Relaxed structures from a DFT study of a vacancy of N at the 180° domain wall on (21-30) in wurtzite AlN

They can include metastable forms and reference structures, such as a clean host or a free molecule. Learned potentials proposed many of the starting structures, and made any amorphous part.

The defect with the wall at one place (Al108N107, charge +1), relaxed in r2SCAN+rVV10:
215
Lattice="9.6921 0 0 0 8.5401 0 0 3.0522 28.6031" pbc="T T T"
N 2.538 0.246 0.38
N 7.383 0.247 0.381
Al 4.47 0.26 0.396
Al 9.315 0.26 0.398
N 0.115 2.068 0.737
Al 2.048 2.054 0.746
N 4.959 2.069 0.735
Al 6.892 2.054 0.745
N 2.535 5.744 1.441
N 7.381 5.745 1.441
Al 4.47 5.749 1.457
Al 9.316 5.749 1.458
N 0.127 7.571 1.781
Al 2.028 7.563 1.778
N 4.973 7.571 1.781
Al 6.874 7.564 1.778
N 2.549 2.691 2.484
Al 4.451 2.691 2.485
N 7.395 2.691 2.484
Al 9.297 2.691 2.486
N 0.126 4.517 2.837
Al 2.029 4.52 2.834
N 4.972 4.517 2.837
Al 6.875 4.52 2.834
N 2.546 8.18 3.538
Al 4.451 8.183 3.547
N 7.393 8.18 3.538
Al 9.298 8.183 3.547
N 0.124 1.471 3.893
Al 2.03 1.468 3.895
N 4.97 1.471 3.893
Al 6.875 1.468 3.895
N 2.547 5.128 4.595
Al 4.452 5.129 4.601
N 7.393 5.128 4.595
Al 9.298 5.129 4.601
N 0.124 6.958 4.948
Al 2.031 6.958 4.947
N 4.97 6.959 4.948
Al 6.877 6.958 4.947
N 2.547 2.079 5.654
Al 4.454 2.08 5.655
N 7.393 2.079 5.654
Al 9.299 2.08 5.655
N 0.124 3.91 6.006
Al 2.029 3.909 6.001
N 4.97 3.91 6.006
Al 6.875 3.909 6.001
N 2.547 7.567 6.709
Al 4.452 7.57 6.707
N 7.393 7.567 6.709
Al 9.299 7.57 6.707
N 0.123 0.858 7.063
Al 2.028 0.855 7.055
N 4.97 0.858 7.063
Al 6.874 0.855 7.055
N 2.549 4.521 7.765
Al 4.452 4.518 7.768
N 7.395 4.521 7.765
Al 9.298 4.518 7.768
N 0.126 6.347 8.117
Al 2.028 6.347 8.117
N 4.971 6.347 8.118
Al 6.874 6.347 8.117
N 2.55 1.467 8.82
Al 4.451 1.474 8.824
N 7.396 1.467 8.821
Al 9.296 1.474 8.823
Al 2.047 3.289 9.145
Al 6.893 3.289 9.145
N 0.112 3.293 9.16
N 4.958 3.293 9.161
N 2.537 6.969 9.867
Al 4.47 6.984 9.857
N 7.383 6.969 9.866
Al 9.315 6.983 9.856
N 0.115 8.791 10.219
Al 2.047 8.778 10.205
N 4.96 8.791 10.221
Al 6.892 8.778 10.205
Al 0.213 3.921 10.982
N 2.145 3.909 10.986
Al 5.059 3.921 10.984
N 6.991 3.909 10.986
Al 2.636 5.716 11.332
N 4.568 5.73 11.341
Al 7.482 5.716 11.332
N 9.414 5.729 11.339
Al 0.213 9.411 12.04
N 2.147 9.406 12.047
Al 5.058 9.411 12.044
N 6.992 9.406 12.046
Al 2.656 2.685 12.365
N 4.556 2.692 12.387
Al 7.501 2.685 12.365
N 9.401 2.692 12.384
Al 0.232 6.351 13.069
N 2.134 6.352 13.089
Al 5.078 6.352 13.073
N 6.98 6.352 13.088
Al 2.656 8.181 13.421
N 4.558 8.178 13.443
Al 7.497 8.181 13.421
N 9.401 8.178 13.436
Al 0.232 3.305 14.13
N 2.136 3.301 14.144
Al 5.078 3.304 14.135
N 6.983 3.301 14.144
Al 2.655 5.129 14.482
N 4.559 5.133 14.499
Al 7.498 5.129 14.482
N 9.405 5.133 14.496
Al 0.233 8.796 15.17
N 2.136 8.789 15.203
Al 5.076 8.792 15.191
N 6.981 8.789 15.202
Al 2.656 2.081 15.537
Al 7.494 2.08 15.537
N 9.404 2.078 15.548
N 4.56 2.081 15.554
Al 0.234 5.74 16.236
Al 5.075 5.74 16.246
N 2.136 5.741 16.258
N 6.981 5.741 16.257
Al 2.657 7.566 16.592
N 4.562 7.572 16.618
Al 7.491 7.567 16.587
N 9.399 7.571 16.594
Al 0.234 2.69 17.285
N 2.137 2.691 17.316
Al 5.074 2.688 17.303
N 6.981 2.69 17.314
Al 7.49 4.519 17.646
Al 2.658 4.523 17.651
N 4.562 4.522 17.673
N 9.399 4.515 17.654
Al 0.232 8.25 18.279
N 2.112 8.176 18.377
Al 5.08 8.178 18.365
N 7.005 8.176 18.375
Al 2.658 10.019 18.723
N 4.562 10.002 18.721
Al 7.491 10.023 18.721
N 9.4 10.022 18.719
Al 0.23 5.025 19.404
N 2.112 5.14 19.428
Al 5.079 5.129 19.424
N 7.005 5.137 19.427
Al 2.65 6.962 19.779
N 4.56 6.96 19.778
Al 7.466 6.961 19.779
Al 0.236 10.608 20.488
N 2.137 10.623 20.483
Al 5.075 10.618 20.483
N 6.982 10.622 20.483
Al 2.658 3.911 20.847
N 4.562 3.913 20.828
Al 7.492 3.906 20.849
N 9.4 3.897 20.84
N 2.113 7.568 21.532
Al 5.08 7.569 21.543
N 7.005 7.567 21.532
Al 0.234 7.605 21.657
Al 2.659 9.41 21.899
N 4.563 9.394 21.888
Al 7.49 9.412 21.902
N 9.399 9.409 21.9
Al 0.234 4.514 22.612
N 2.137 4.52 22.595
Al 5.076 4.518 22.604
N 6.983 4.519 22.595
N 4.563 6.353 22.94
Al 2.658 6.342 22.963
Al 7.492 6.341 22.968
N 9.399 6.343 22.962
N 2.137 10.01 23.65
Al 0.232 10.02 23.683
Al 5.075 10.009 23.666
N 6.982 10.01 23.652
Al 2.657 3.3 24.016
N 4.561 3.301 24.001
Al 7.497 3.3 24.017
N 9.404 3.304 24.006
Al 0.233 6.96 24.742
N 2.137 6.957 24.706
Al 5.076 6.962 24.721
N 6.982 6.958 24.707
Al 2.657 8.787 25.07
N 4.56 8.789 25.06
Al 7.499 8.787 25.07
N 9.406 8.789 25.063
Al 0.232 3.91 25.786
N 2.135 3.912 25.763
Al 5.077 3.908 25.781
N 6.98 3.912 25.764
Al 2.658 5.737 26.134
N 4.558 5.738 26.114
Al 7.499 5.737 26.134
N 9.402 5.737 26.122
Al 0.233 9.406 26.844
N 2.133 9.398 26.818
Al 5.079 9.405 26.839
N 6.98 9.398 26.819
Al 2.637 11.22 27.161
N 4.571 11.224 27.157
Al 7.481 11.22 27.161
N 9.416 11.224 27.159
Al 0.214 6.374 27.878
N 2.146 6.36 27.865
Al 5.059 6.374 27.873
N 6.991 6.361 27.866
Al 2.637 8.169 28.221
N 4.569 8.182 28.218
Al 7.482 8.169 28.222
N 9.414 8.181 28.22

The defect with the wall at one place (Al108N107, charge +1), relaxed in r2SCAN+rVV10:
215
Lattice="9.6921 0 0 0 8.5401 0 0 3.0522 28.6031" pbc="T T T"
N 2.542 0.247 0.384
N 7.388 0.247 0.384
Al 4.473 0.26 0.382
Al 9.319 0.26 0.38
N 0.118 2.068 0.737
Al 2.051 2.055 0.73
N 4.964 2.068 0.739
Al 6.896 2.054 0.73
N 2.54 5.745 1.444
Al 4.474 5.749 1.443
N 7.386 5.744 1.445
Al 9.32 5.749 1.438
N 0.131 7.57 1.782
Al 2.032 7.564 1.763
N 4.977 7.571 1.785
Al 6.877 7.563 1.763
N 2.553 2.691 2.487
Al 4.455 2.69 2.472
N 7.399 2.691 2.487
Al 9.301 2.69 2.468
N 0.131 4.516 2.834
Al 2.036 4.52 2.819
N 4.975 4.517 2.841
Al 6.877 4.519 2.819
N 2.55 8.18 3.542
Al 4.455 8.183 3.533
N 7.397 8.18 3.542
Al 9.301 8.184 3.528
N 0.128 1.471 3.895
Al 2.035 1.467 3.88
N 4.973 1.471 3.898
Al 6.878 1.467 3.88
N 2.552 5.128 4.6
Al 4.457 5.131 4.589
N 7.397 5.127 4.601
Al 9.299 5.135 4.568
N 0.129 6.957 4.947
Al 2.038 6.959 4.936
Al 6.877 6.96 4.935
N 4.973 6.96 4.952
Al 4.457 2.078 5.644
Al 9.299 2.078 5.634
N 2.551 2.079 5.655
N 7.396 2.079 5.656
N 0.134 3.91 5.993
Al 2.042 3.906 5.986
N 4.971 3.91 6.016
Al 6.875 3.905 5.99
N 2.552 7.569 6.713
Al 4.459 7.566 6.702
N 7.396 7.57 6.714
Al 9.299 7.569 6.683
Al 2.043 0.858 7.045
Al 6.874 0.861 7.049
N 0.134 0.854 7.053
N 4.97 0.86 7.071
Al 9.3 4.589 7.676
N 2.528 4.514 7.774
Al 4.453 4.516 7.764
N 7.421 4.515 7.775
N 4.97 6.341 8.12
N 0.133 6.361 8.117
Al 2.042 6.362 8.119
Al 6.874 6.358 8.121
Al 9.302 1.363 8.803
N 2.528 1.476 8.825
Al 4.454 1.468 8.823
N 7.421 1.478 8.826
Al 2.067 3.3 9.177
N 4.973 3.298 9.176
Al 6.884 3.3 9.178
Al 9.297 6.947 9.886
N 2.551 6.96 9.88
Al 4.458 6.956 9.881
N 7.396 6.961 9.881
N 0.133 8.776 10.239
Al 2.041 8.785 10.247
N 4.97 8.792 10.226
Al 6.875 8.79 10.245
N 2.528 3.906 10.931
Al 4.454 3.907 10.942
N 7.419 3.907 10.93
Al 9.3 3.942 11.053
N 0.134 5.747 11.298
N 4.97 5.733 11.286
Al 6.874 5.748 11.297
Al 2.043 5.75 11.3
N 2.55 9.398 11.993
Al 4.457 9.396 12.002
N 7.396 9.399 11.992
Al 9.299 9.393 12.01
N 4.97 2.692 12.338
N 0.134 2.682 12.36
Al 2.041 2.68 12.365
Al 6.875 2.681 12.361
N 2.551 6.348 13.05
N 7.396 6.348 13.048
Al 4.458 6.348 13.064
Al 9.301 6.359 13.081
N 0.129 8.182 13.404
Al 2.036 8.179 13.415
N 4.973 8.18 13.399
Al 6.876 8.179 13.414
N 2.551 3.297 14.105
Al 4.457 3.301 14.119
N 7.396 3.296 14.103
Al 9.3 3.3 14.139
N 0.127 5.127 14.461
Al 2.034 5.126 14.469
N 4.973 5.128 14.458
Al 6.876 5.126 14.468
N 2.553 8.791 15.161
Al 4.456 8.787 15.179
N 7.398 8.79 15.161
Al 9.301 8.789 15.184
N 0.131 2.076 15.52
Al 2.034 2.076 15.532
N 4.974 2.077 15.512
Al 6.875 2.075 15.531
N 2.553 5.737 16.217
Al 4.454 5.744 16.237
N 7.4 5.737 16.216
Al 9.3 5.745 16.241
N 0.117 7.563 16.557
Al 2.052 7.559 16.559
N 4.962 7.563 16.555
Al 6.896 7.559 16.559
N 2.542 2.699 17.263
Al 4.473 2.713 17.271
N 7.387 2.699 17.262
Al 9.319 2.712 17.276
N 0.118 4.52 17.618
Al 2.051 4.508 17.62
N 4.964 4.521 17.616
Al 6.896 4.508 17.619
Al 0.217 8.191 18.399
N 2.15 8.178 18.382
Al 5.063 8.191 18.397
N 6.995 8.177 18.382
Al 2.641 9.985 18.747
N 4.573 10 18.736
Al 7.485 9.985 18.747
N 9.418 9.999 18.738
N 2.152 5.135 19.442
N 6.997 5.135 19.442
Al 0.217 5.14 19.459
Al 5.062 5.139 19.458
Al 2.659 6.955 19.779
N 4.56 6.962 19.782
Al 7.505 6.954 19.779
N 9.405 6.961 19.782
Al 0.236 10.622 20.487
N 2.138 10.622 20.485
Al 5.082 10.622 20.487
N 6.984 10.621 20.485
Al 2.658 3.91 20.836
N 4.561 3.908 20.838
Al 7.503 3.91 20.835
N 9.407 3.907 20.838
Al 0.235 7.573 21.548
N 2.14 7.571 21.54
Al 5.081 7.573 21.548
N 6.986 7.57 21.539
Al 2.657 9.399 21.896
N 4.563 9.402 21.894
Al 7.503 9.399 21.896
N 9.409 9.402 21.894
Al 0.234 4.519 22.602
N 2.14 4.519 22.596
Al 5.08 4.519 22.602
N 6.986 4.519 22.596
Al 2.656 6.348 22.948
N 4.563 6.349 22.949
Al 7.502 6.348 22.948
N 9.409 6.349 22.949
Al 0.233 10.011 23.656
N 2.14 10.01 23.655
Al 5.079 10.011 23.656
N 6.986 10.01 23.655
Al 2.657 3.3 24.003
N 4.563 3.3 24.008
Al 7.503 3.3 24.002
N 9.409 3.3 24.008
Al 0.234 6.96 24.708
N 2.14 6.957 24.71
Al 5.08 6.96 24.708
N 6.986 6.957 24.71
Al 2.658 8.786 25.056
N 4.563 8.789 25.064
Al 7.504 8.786 25.056
N 9.409 8.789 25.064
Al 0.234 3.909 25.769
N 2.138 3.912 25.766
Al 5.08 3.909 25.769
N 6.984 3.912 25.766
Al 2.659 5.738 26.118
N 4.561 5.738 26.119
Al 7.505 5.737 26.118
N 9.407 5.737 26.119
Al 0.236 9.405 26.824
N 2.137 9.398 26.822
Al 5.082 9.405 26.825
N 6.983 9.398 26.822
Al 2.64 11.22 27.146
Al 7.485 11.22 27.146
N 4.575 11.224 27.162
N 9.42 11.224 27.161
Al 0.217 6.374 27.858
N 2.15 6.36 27.868
Al 5.063 6.374 27.858
N 6.996 6.359 27.868
Al 2.641 8.169 28.206
N 4.573 8.182 28.222
Al 7.485 8.168 28.206
N 9.418 8.181 28.22

The defect with the wall at one place (Al108N107, charge +1), relaxed in r2SCAN+rVV10:
215
Lattice="9.6921 0 0 0 8.5401 0 0 3.0522 28.6031" pbc="T T T"
N 2.538 0.247 0.382
N 7.383 0.247 0.382
Al 4.47 0.26 0.389
Al 9.315 0.26 0.389
N 0.114 2.069 0.736
Al 2.047 2.055 0.737
N 4.96 2.069 0.736
Al 6.892 2.055 0.737
N 2.535 5.745 1.442
Al 4.47 5.749 1.449
N 7.381 5.745 1.442
Al 9.316 5.749 1.449
N 0.127 7.571 1.781
Al 2.028 7.564 1.77
N 4.973 7.571 1.782
Al 6.873 7.564 1.77
N 2.549 2.691 2.484
Al 4.451 2.692 2.477
N 7.394 2.691 2.484
Al 9.297 2.692 2.477
N 0.126 4.517 2.837
Al 2.029 4.52 2.826
N 4.972 4.518 2.838
Al 6.875 4.52 2.826
N 2.547 8.181 3.539
Al 4.451 8.183 3.538
N 7.392 8.181 3.539
Al 9.297 8.184 3.537
N 0.124 1.472 3.893
Al 2.03 1.468 3.887
N 4.97 1.472 3.894
Al 6.875 1.469 3.887
N 2.547 5.128 4.596
Al 4.452 5.129 4.593
N 7.393 5.129 4.596
Al 9.298 5.129 4.592
N 0.124 6.959 4.947
Al 2.031 6.958 4.939
N 4.969 6.959 4.949
Al 6.876 6.959 4.938
Al 4.453 2.081 5.647
Al 9.299 2.081 5.646
N 2.547 2.08 5.654
N 7.393 2.08 5.654
N 0.124 3.91 6.006
Al 2.029 3.91 5.992
N 4.97 3.91 6.008
Al 6.875 3.91 5.992
N 2.546 7.567 6.71
Al 4.452 7.571 6.699
N 7.393 7.567 6.709
Al 9.298 7.571 6.695
Al 2.028 0.855 7.046
Al 6.874 0.856 7.047
N 0.123 0.858 7.063
N 4.97 0.859 7.064
N 2.549 4.522 7.765
Al 4.451 4.519 7.76
N 7.395 4.522 7.765
Al 9.298 4.518 7.758
N 0.126 6.348 8.114
Al 2.03 6.347 8.11
N 4.97 6.348 8.119
Al 6.871 6.348 8.106
N 2.55 1.467 8.821
Al 4.451 1.475 8.816
N 7.396 1.468 8.822
Al 9.297 1.476 8.813
Al 2.05 3.288 9.136
Al 6.891 3.289 9.136
N 0.114 3.294 9.161
N 4.956 3.295 9.163
Al 9.307 6.992 9.832
N 2.539 6.965 9.871
Al 4.472 6.985 9.852
N 7.379 6.971 9.865
N 0.118 8.789 10.217
Al 2.054 8.777 10.199
N 4.957 8.793 10.223
Al 6.887 8.782 10.2
Al 0.217 3.92 10.972
N 2.146 3.909 10.987
Al 5.06 3.919 10.981
N 6.992 3.909 10.985
Al 2.646 5.711 11.326
N 4.575 5.731 11.347
Al 7.474 5.715 11.32
N 9.408 5.729 11.323
Al 0.216 9.411 12.026
N 2.146 9.408 12.049
Al 5.056 9.407 12.045
N 6.991 9.407 12.047
Al 2.66 2.688 12.362
N 4.559 2.693 12.393
Al 7.493 2.685 12.358
N 9.396 2.688 12.375
Al 0.238 6.428 12.984
N 2.112 6.349 13.094
Al 5.083 6.349 13.08
N 7.004 6.349 13.094
Al 2.66 8.192 13.437
N 4.561 8.171 13.441
Al 7.491 8.195 13.435
N 9.398 8.191 13.437
Al 0.23 3.201 14.126
N 2.112 3.311 14.146
Al 5.081 3.302 14.145
N 7.005 3.308 14.145
Al 2.65 5.132 14.498
N 4.56 5.132 14.496
Al 7.47 5.131 14.497
Al 0.237 8.778 15.208
N 2.137 8.792 15.2
Al 5.076 8.787 15.203
N 6.983 8.791 15.2
N 4.562 2.083 15.546
Al 2.657 2.082 15.564
Al 7.492 2.076 15.566
N 9.401 2.067 15.558
N 2.113 5.739 16.249
Al 5.08 5.739 16.261
N 7.005 5.738 16.25
Al 0.233 5.773 16.373
Al 2.659 7.58 16.617
N 4.563 7.564 16.606
Al 7.49 7.582 16.619
N 9.399 7.578 16.617
Al 0.234 2.684 17.33
N 2.137 2.69 17.313
Al 5.076 2.688 17.322
N 6.983 2.689 17.313
Al 2.658 4.512 17.681
N 4.563 4.524 17.658
Al 7.492 4.512 17.685
N 9.4 4.513 17.68
Al 0.233 8.191 18.399
N 2.136 8.18 18.367
Al 5.076 8.179 18.383
N 6.982 8.179 18.369
Al 2.656 10.01 18.736
N 4.56 10.01 18.719
Al 7.496 10.009 18.737
N 9.404 10.013 18.724
N 2.136 5.129 19.423
Al 5.076 5.132 19.439
N 6.981 5.13 19.425
Al 0.233 5.13 19.46
Al 2.656 6.96 19.791
N 4.56 6.96 19.777
Al 7.497 6.96 19.791
N 9.405 6.96 19.779
Al 0.23 10.621 20.5
N 2.136 10.62 20.482
Al 5.076 10.62 20.495
N 6.982 10.62 20.483
Al 2.655 3.908 20.847
N 4.56 3.91 20.832
Al 7.497 3.909 20.848
N 9.403 3.909 20.839
N 2.136 7.57 21.538
N 6.982 7.57 21.539
Al 0.23 7.572 21.555
Al 5.076 7.571 21.551
Al 2.654 9.399 21.902
N 4.559 9.4 21.891
Al 7.499 9.399 21.902
N 9.405 9.4 21.892
Al 0.23 4.52 22.611
N 2.136 4.52 22.594
Al 5.076 4.52 22.606
N 6.981 4.52 22.595
N 4.559 6.35 22.947
N 9.405 6.35 22.948
Al 2.654 6.349 22.957
Al 7.498 6.349 22.957
Al 0.229 10.011 23.664
N 2.136 10.01 23.652
Al 5.075 10.011 23.663
N 6.982 10.01 23.653
Al 2.654 3.3 24.01
N 4.559 3.301 24.004
Al 7.499 3.3 24.011
N 9.405 3.301 24.006
Al 0.23 6.961 24.716
N 2.136 6.958 24.708
Al 5.076 6.961 24.715
N 6.982 6.958 24.709
Al 2.655 8.786 25.064
N 4.559 8.789 25.062
Al 7.5 8.786 25.064
N 9.405 8.789 25.062
Al 0.231 3.909 25.777
N 2.134 3.912 25.764
Al 5.077 3.909 25.775
N 6.98 3.912 25.764
Al 2.655 5.738 26.125
N 4.557 5.738 26.117
Al 7.501 5.738 26.125
N 9.403 5.738 26.117
Al 0.232 9.406 26.832
N 2.133 9.399 26.82
Al 5.078 9.406 26.832
N 6.979 9.399 26.82
Al 2.636 11.22 27.153
N 4.57 11.225 27.159
Al 7.481 11.22 27.153
N 9.416 11.225 27.16
Al 0.213 6.375 27.865
N 2.146 6.36 27.866
Al 5.059 6.375 27.865
N 6.992 6.36 27.866
Al 2.636 8.169 28.213
N 4.568 8.182 28.22
Al 7.482 8.169 28.213
N 9.414 8.182 28.22

The defect with the wall at one place (Al108N107, charge +1), relaxed in r2SCAN+rVV10:
215
Lattice="9.6921 0 0 0 8.5401 0 0 3.0522 28.6031" pbc="T T T"
N 2.538 0.247 0.382
N 7.383 0.247 0.382
Al 4.47 0.26 0.389
Al 9.316 0.26 0.389
N 0.114 2.069 0.735
Al 2.047 2.055 0.737
N 4.96 2.069 0.735
Al 6.893 2.055 0.737
N 2.535 5.745 1.442
Al 4.47 5.749 1.449
N 7.382 5.745 1.442
Al 9.316 5.749 1.448
N 0.127 7.571 1.781
Al 2.028 7.564 1.77
N 4.973 7.571 1.782
Al 6.874 7.564 1.769
N 2.549 2.691 2.484
Al 4.451 2.691 2.477
N 7.395 2.691 2.484
Al 9.297 2.691 2.476
N 0.126 4.517 2.837
Al 2.029 4.52 2.826
N 4.972 4.517 2.837
Al 6.875 4.52 2.826
N 2.547 8.18 3.539
Al 4.452 8.183 3.538
N 7.393 8.18 3.538
Al 9.298 8.183 3.537
N 0.124 1.471 3.891
Al 2.03 1.468 3.886
N 4.97 1.471 3.892
Al 6.875 1.468 3.885
N 2.547 5.128 4.596
Al 4.452 5.129 4.592
N 7.393 5.128 4.596
Al 9.298 5.129 4.591
N 0.124 6.959 4.947
Al 2.031 6.958 4.938
N 4.97 6.959 4.949
Al 6.876 6.958 4.937
Al 4.453 2.079 5.645
Al 9.299 2.079 5.643
N 2.547 2.079 5.652
N 7.393 2.079 5.652
N 0.124 3.908 6.004
Al 2.03 3.908 5.994
N 4.97 3.909 6.006
Al 6.876 3.908 5.994
N 2.547 7.569 6.711
Al 4.453 7.57 6.702
N 7.393 7.569 6.708
Al 9.3 7.57 6.697
Al 2.029 0.858 7.047
Al 6.875 0.858 7.047
N 0.124 0.859 7.06
N 4.97 0.86 7.062
N 2.547 4.516 7.767
Al 4.452 4.519 7.754
N 7.393 4.517 7.765
Al 9.299 4.519 7.75
N 0.125 6.348 8.115
Al 2.03 6.344 8.102
N 4.968 6.348 8.122
Al 6.872 6.345 8.098
N 2.549 1.47 8.821
Al 4.452 1.468 8.814
N 7.395 1.47 8.821
Al 9.298 1.468 8.81
N 0.127 3.296 9.172
Al 2.03 3.295 9.164
N 4.971 3.297 9.177
Al 6.872 3.296 9.16
N 2.551 6.953 9.882
Al 4.452 6.964 9.875
N 7.394 6.96 9.874
Al 9.292 6.97 9.854
N 0.116 8.781 10.212
Al 2.054 8.778 10.194
N 4.953 8.784 10.218
Al 6.887 8.781 10.194
N 2.538 3.917 10.925
Al 4.474 3.933 10.91
N 7.382 3.918 10.919
Al 9.31 3.93 10.895
Al 6.896 5.727 11.246
N 0.109 5.741 11.259
Al 2.047 5.721 11.254
N 4.966 5.742 11.286
Al 0.216 9.407 12.02
N 2.145 9.399 12.046
Al 5.053 9.406 12.038
N 6.985 9.399 12.043
Al 2.642 2.668 12.385
N 4.572 2.681 12.404
Al 7.471 2.667 12.377
N 9.406 2.672 12.382
Al 0.188 6.414 13.034
N 2.104 6.351 13.116
Al 5.069 6.356 13.104
N 7.029 6.352 13.102
Al 2.654 8.179 13.435
N 4.556 8.169 13.44
Al 7.493 8.194 13.433
N 9.394 8.198 13.441
Al 0.231 3.193 14.115
N 2.109 3.313 14.147
Al 5.082 3.302 14.138
N 7.004 3.311 14.145
Al 2.648 5.136 14.492
N 4.557 5.129 14.495
Al 7.477 5.134 14.489
Al 0.237 8.784 15.209
N 2.138 8.795 15.201
Al 5.074 8.791 15.202
N 6.98 8.794 15.199
N 4.563 2.086 15.546
Al 2.658 2.083 15.566
Al 7.491 2.078 15.568
N 9.4 2.073 15.559
N 7.009 5.737 16.246
N 2.114 5.739 16.251
Al 5.083 5.739 16.261
Al 0.239 5.781 16.386
Al 2.66 7.582 16.616
N 4.565 7.564 16.605
Al 7.489 7.584 16.617
N 9.399 7.583 16.619
Al 0.235 2.687 17.33
N 2.137 2.692 17.314
Al 5.077 2.689 17.322
N 6.984 2.691 17.314
Al 2.66 4.514 17.681
N 4.564 4.526 17.658
Al 7.492 4.514 17.685
N 9.4 4.516 17.681
Al 0.233 8.194 18.401
N 2.137 8.181 18.367
Al 5.077 8.181 18.383
N 6.982 8.181 18.368
Al 2.657 10.011 18.737
N 4.561 10.011 18.719
Al 7.496 10.011 18.737
N 9.404 10.015 18.725
N 2.137 5.131 19.424
Al 5.077 5.133 19.44
N 6.982 5.131 19.425
Al 0.234 5.132 19.463
Al 2.656 6.962 19.792
N 4.56 6.962 19.778
Al 7.498 6.961 19.792
N 9.406 6.962 19.78
Al 0.231 10.623 20.501
N 2.137 10.621 20.483
Al 5.077 10.621 20.495
N 6.982 10.621 20.483
Al 2.656 3.909 20.849
N 4.561 3.911 20.833
Al 7.497 3.91 20.849
N 9.404 3.91 20.841
N 2.136 7.571 21.539
N 6.983 7.571 21.539
Al 0.231 7.573 21.556
Al 5.077 7.572 21.552
Al 2.654 9.4 21.903
N 4.559 9.401 21.891
Al 7.499 9.4 21.903
N 9.405 9.401 21.893
Al 0.23 4.521 22.612
N 2.136 4.521 22.595
Al 5.076 4.521 22.607
N 6.982 4.521 22.596
N 4.559 6.351 22.948
N 9.405 6.351 22.949
Al 2.654 6.35 22.958
Al 7.499 6.35 22.958
Al 0.23 10.011 23.665
N 2.136 10.011 23.653
Al 5.076 10.011 23.663
N 6.982 10.011 23.653
Al 2.654 3.3 24.011
N 4.559 3.301 24.005
Al 7.5 3.3 24.011
N 9.405 3.301 24.007
Al 0.23 6.962 24.717
N 2.136 6.959 24.709
Al 5.077 6.962 24.716
N 6.982 6.959 24.709
Al 2.655 8.787 25.064
N 4.559 8.79 25.062
Al 7.5 8.787 25.065
N 9.405 8.79 25.063
Al 0.231 3.91 25.777
N 2.134 3.912 25.764
Al 5.077 3.91 25.776
N 6.98 3.913 25.765
Al 2.655 5.738 26.126
N 4.557 5.739 26.117
Al 7.501 5.738 26.126
N 9.403 5.738 26.117
Al 0.232 9.406 26.833
N 2.133 9.399 26.82
Al 5.078 9.406 26.833
N 6.979 9.399 26.82
Al 2.636 11.22 27.154
N 4.571 11.225 27.16
Al 7.482 11.221 27.154
N 9.416 11.225 27.16
Al 0.213 6.375 27.866
N 2.146 6.36 27.866
Al 5.059 6.375 27.865
N 6.992 6.36 27.866
Al 2.636 8.169 28.214
N 4.568 8.182 28.22
Al 7.482 8.169 28.214
N 9.415 8.182 28.22
